Relaxed structures: Fm-3m LaS(100) on Fm-3m Co(110)

3 cells of LaS(100) on 6 of Co(110), with [011] along [1-1-2]; the film is strained by +3.4% and −2.5% in the plane and +0.0% along its normal. The learned potential PET-MAD placed the film on the substrate, for up to three pairs of terminations. DFT then relaxed up to 6 Å on each side of the interface, with the rest of the substrate held and the rest of the film rigid, and the same atoms of each slab alone.

The interface (60 Co, 12 La and 12 S atoms), relaxed in r2SCAN+rVV10:
84
Lattice="2.4765 3.5023 0 -9.9059 7.0045 0 0 0 35.84" pbc="T T F"
Co -1.238 1.751 6.824
Co 1.238 1.751 6.824
Co -6.191 5.253 6.824
Co -3.715 5.253 6.824
Co -1.238 5.253 6.824
Co -6.191 8.756 6.824
Co 0 0 8.062
Co -4.953 3.502 8.062
Co -2.477 3.502 8.062
Co 0 3.502 8.062
Co -7.429 7.005 8.062
Co -4.953 7.005 8.062
Co -1.238 1.751 9.301
Co 1.238 1.751 9.301
Co -6.191 5.253 9.301
Co -3.715 5.253 9.301
Co -1.238 5.253 9.301
Co -6.191 8.756 9.301
Co 0 0 10.539
Co -4.953 3.502 10.539
Co -2.477 3.502 10.539
Co 0 3.502 10.539
Co -7.429 7.005 10.539
Co -4.953 7.005 10.539
Co -1.238 1.751 11.777
Co 1.238 1.751 11.777
Co -6.191 5.253 11.777
Co -3.715 5.253 11.777
Co -1.238 5.253 11.777
Co -6.191 8.756 11.777
Co -4.955 3.51 12.996
Co -2.479 3.504 13.018
Co 0.002 3.502 13.018
Co -7.43 7.003 13.038
Co -4.952 7.008 13.038
Co -7.427 10.501 12.997
Co -1.233 1.748 14.248
Co 1.237 1.749 14.235
Co -3.713 5.258 14.234
Co -1.243 5.259 14.248
Co -6.202 5.269 14.284
Co -6.18 8.745 14.283
Co -4.948 3.526 15.395
Co -7.434 10.487 15.397
Co -2.457 3.494 15.472
Co -0.019 3.516 15.473
Co -7.437 7.035 15.542
Co -4.944 6.981 15.542
Co -1.257 1.736 16.744
Co 1.161 1.793 16.69
Co -3.64 5.217 16.691
Co -1.219 5.276 16.743
Co -6.28 5.301 16.822
Co -6.099 8.716 16.82
Co -4.991 3.584 17.688
Co -7.393 10.427 17.691
Co -2.463 3.5 17.936
Co -0.014 3.514 17.936
Co -4.896 6.726 18.064
Co -7.488 7.299 18.062
La -7.432 5.271 20.02
La -0.763 0.689 20.131
S -1.24 3.524 20.103
La -1.718 6.362 20.136
S -4.595 5.876 20.321
S -7.791 8.173 20.318
S -0.829 0.607 23.105
S -4.13 2.948 23.107
S -7.433 5.28 23.089
La -1.241 3.528 23.154
La -4.546 5.866 23.183
La -7.843 8.195 23.181
La -0.829 0.61 26.066
La -4.131 2.945 26.066
S -1.244 3.527 26.057
La -7.433 5.28 26.066
S -4.546 5.862 26.057
S -7.848 8.197 26.057
La -1.245 3.526 28.857
La -4.547 5.861 28.857
La -7.849 8.195 28.857
S -0.831 0.606 29.107
S -4.133 2.941 29.107
S -7.435 5.275 29.107

The strained slab of Fm-3m LaS(100) alone (12 La and 12 S atoms), relaxed in r2SCAN+rVV10:
24
Lattice="2.4765 3.5023 0 -9.9059 7.0045 0 0 0 22.4" pbc="T T F"
S -1.248 3.53 6.7
S -4.55 5.866 6.699
S -7.852 8.2 6.702
La -0.836 0.613 6.949
La -4.138 2.949 6.948
La -7.439 5.283 6.949
S -0.836 0.615 9.746
S -4.137 2.949 9.746
La -1.247 3.535 9.747
S -7.439 5.284 9.746
La -4.548 5.869 9.745
La -7.85 8.204 9.747
La -0.832 0.612 12.659
La -4.134 2.947 12.659
S -1.247 3.53 12.65
La -7.436 5.282 12.659
S -4.549 5.864 12.65
S -7.851 8.199 12.65
La -1.248 3.528 15.45
La -4.55 5.863 15.45
La -7.852 8.198 15.45
S -0.835 0.608 15.7
S -4.137 2.943 15.7
S -7.439 5.277 15.7
